Relaxed structures from a DFT study of C at the coincidence interface of Ir(111) with N-terminated WC-type TaN(0001)

They can include metastable forms and reference structures, such as a clean host or a free molecule. Learned potentials proposed many of the starting structures, and made any amorphous part.

A slab (CIr93N52Ta39), relaxed in r2SCAN with the first 42 atoms held:
185
Lattice="10.8748 0 0 -5.4374 9.4178 0 0 0 33.91" pbc="T T F"
Ta 2.518 2.429 13.333
Ta 5.437 3.144 13.303
Ta 8.373 3.817 13.319
Ta 0.431 4.548 13.342
Ta 3.359 5.335 13.327
Ta 6.307 6.026 13.291
Ta -1.634 6.714 13.327
Ta -3.7 8.926 13.334
Ta 4.614 0.254 13.359
Ta 7.546 0.942 13.377
Ta -0.363 1.655 13.379
Ta 1.271 7.481 13.382
Ta 4.24 8.224 13.37
N 5.052 4.891 14.431
N -2.933 5.482 14.431
N 1.413 1.151 14.546
N 4.171 2.059 14.496
N 7.041 2.669 14.458
N -0.926 3.288 14.507
N 2.119 4.188 14.505
N -0.013 6.172 14.508
N 3.01 7.044 14.493
N 6.004 7.678 14.458
N -2.02 8.349 14.47
N 9.274 0.473 14.604
N 0.789 9.212 14.569
Ir 5.238 0.463 16.293
Ir -0.283 5.341 16.341
Ir 3.671 7.456 16.347
Ir 2.227 0.54 16.417
Ir 7.886 0.484 16.431
Ir 10.448 0.524 16.398
Ir 3.841 2.701 16.404
Ir 6.597 2.845 16.402
Ir -1.568 2.986 16.433
Ir 2.414 5.045 16.368
Ir 5.122 5.132 16.416
Ir -3.023 5.276 16.419
Ir 6.372 7.576 16.43
Ir -1.763 7.695 16.357
Ir 1.035 7.58 16.478
Ir 1.052 2.857 16.555
N 9.226 0.483 6.527
N 1.279 1.205 6.517
N 4.205 1.928 6.51
N 7.135 2.653 6.512
N -0.811 3.379 6.517
N 2.118 4.103 6.511
N 5.044 4.825 6.499
N -2.903 5.549 6.502
N 0.025 6.276 6.518
N 2.954 7.001 6.521
N 5.879 7.723 6.51
N -2.07 8.447 6.513
N 0.858 9.174 6.527
Ta 4.619 0.231 7.51
Ta 7.551 0.958 7.52
Ta -0.394 1.684 7.52
Ta 2.531 2.405 7.506
Ta 5.458 3.126 7.494
Ta 8.393 3.853 7.498
Ta 0.45 4.579 7.508
Ta 3.373 5.303 7.5
Ta 6.297 6.027 7.487
Ta -1.647 6.752 7.499
Ta 1.284 7.479 7.519
Ta 4.206 8.209 7.516
Ta -3.747 8.929 7.505
N 9.227 0.471 9.108
N 1.277 1.196 9.098
N 4.204 1.915 9.088
N 7.136 2.632 9.09
N -0.809 3.36 9.096
N 2.112 4.094 9.09
N 5.038 4.82 9.076
N -2.897 5.538 9.078
N 0.032 6.268 9.096
N 2.949 7.003 9.1
N 5.878 7.726 9.088
N -2.06 8.442 9.091
N 0.866 9.162 9.107
Ta 5.459 3.126 10.446
Ta 6.299 6.028 10.439
Ta 4.627 0.231 10.468
Ta 7.556 0.95 10.481
Ta -0.391 1.675 10.481
Ta 2.531 2.406 10.462
Ta 8.392 3.844 10.452
Ta 0.442 4.574 10.464
Ta 3.365 5.307 10.454
Ta -1.644 6.749 10.454
Ta 1.28 7.477 10.481
Ta 4.209 8.203 10.474
Ta -3.735 8.926 10.46
N 5.034 4.828 11.832
N -2.899 5.535 11.834
N 9.237 0.465 11.908
N 1.288 1.196 11.873
N 4.203 1.928 11.864
N 7.131 2.625 11.857
N -0.815 3.352 11.87
N 2.103 4.104 11.86
N 0.027 6.265 11.88
N 2.942 7.003 11.881
N 5.889 7.721 11.854
N -2.051 8.447 11.861
N 0.861 9.168 11.909
Ir 2.409 2.046 18.641
Ir -0.325 2.079 18.649
Ir 5.153 2.051 18.588
Ir 7.866 2.092 18.607
Ir 1.042 4.442 18.623
Ir 3.78 4.39 18.594
Ir 6.493 4.428 18.581
Ir -1.672 4.474 18.609
Ir 2.399 6.745 18.593
Ir -3.053 6.803 18.59
Ir -0.34 6.805 18.602
Ir 5.098 6.755 18.593
Ir -4.444 9.127 18.618
Ir -1.697 9.148 18.572
Ir 1.053 9.142 18.604
Ir 3.761 9.123 18.614
Ir 3.762 1.276 20.805
Ir 6.475 1.279 20.816
Ir 9.186 1.292 20.845
Ir 2.408 3.629 20.807
Ir 5.127 3.634 20.812
Ir 7.837 3.644 20.814
Ir -0.315 3.654 20.826
Ir -1.684 6.005 20.832
Ir 1.049 5.993 20.825
Ir 3.756 5.984 20.814
Ir 6.477 5.992 20.813
Ir -3.04 8.349 20.817
Ir 5.106 8.335 20.841
Ir -0.317 8.355 20.827
Ir 2.405 8.352 20.807
Ir 1.032 1.282 20.861
Ir 5.118 0.5 23.042
Ir 3.76 2.856 23.035
Ir 6.481 2.861 23.043
Ir -0.322 5.197 23.041
Ir 2.389 5.204 23.042
Ir 5.123 5.203 23.041
Ir -1.694 7.578 23.045
Ir 1.045 7.571 23.038
Ir 2.397 0.504 23.06
Ir 7.838 0.493 23.061
Ir 10.555 0.496 23.075
Ir 1.038 2.847 23.065
Ir 9.192 2.849 23.056
Ir 7.837 5.213 23.053
Ir 3.757 7.556 23.052
Ir 6.474 7.561 23.051
Ir 3.766 4.415 25.247
Ir -0.32 6.782 25.16
Ir 2.353 6.767 25.246
Ir -0.33 2.072 25.263
Ir 2.405 2.071 25.252
Ir 5.115 2.081 25.25
Ir 7.824 2.061 25.265
Ir 1.042 4.447 25.262
Ir 6.468 4.418 25.268
Ir -1.665 4.462 25.274
Ir -2.997 6.774 25.28
Ir 5.108 6.769 25.263
Ir -4.399 9.121 25.262
Ir -1.656 9.127 25.267
Ir 1.008 9.1 25.254
Ir 3.712 9.103 25.313
Ir 1.045 1.288 27.428
Ir 3.802 1.307 27.381
Ir 6.418 1.29 27.37
Ir 9.198 1.321 27.426
Ir -0.331 3.611 27.408
Ir 2.442 3.669 27.379
Ir 7.813 3.667 27.399
Ir 3.739 5.93 27.37
Ir 6.487 5.957 27.399
Ir 5.145 8.331 27.426
Ir -3.073 8.351 27.411
Ir -1.115 6.319 27.511
Ir 1.991 8.106 27.488
C 0.432 7.207 27.873
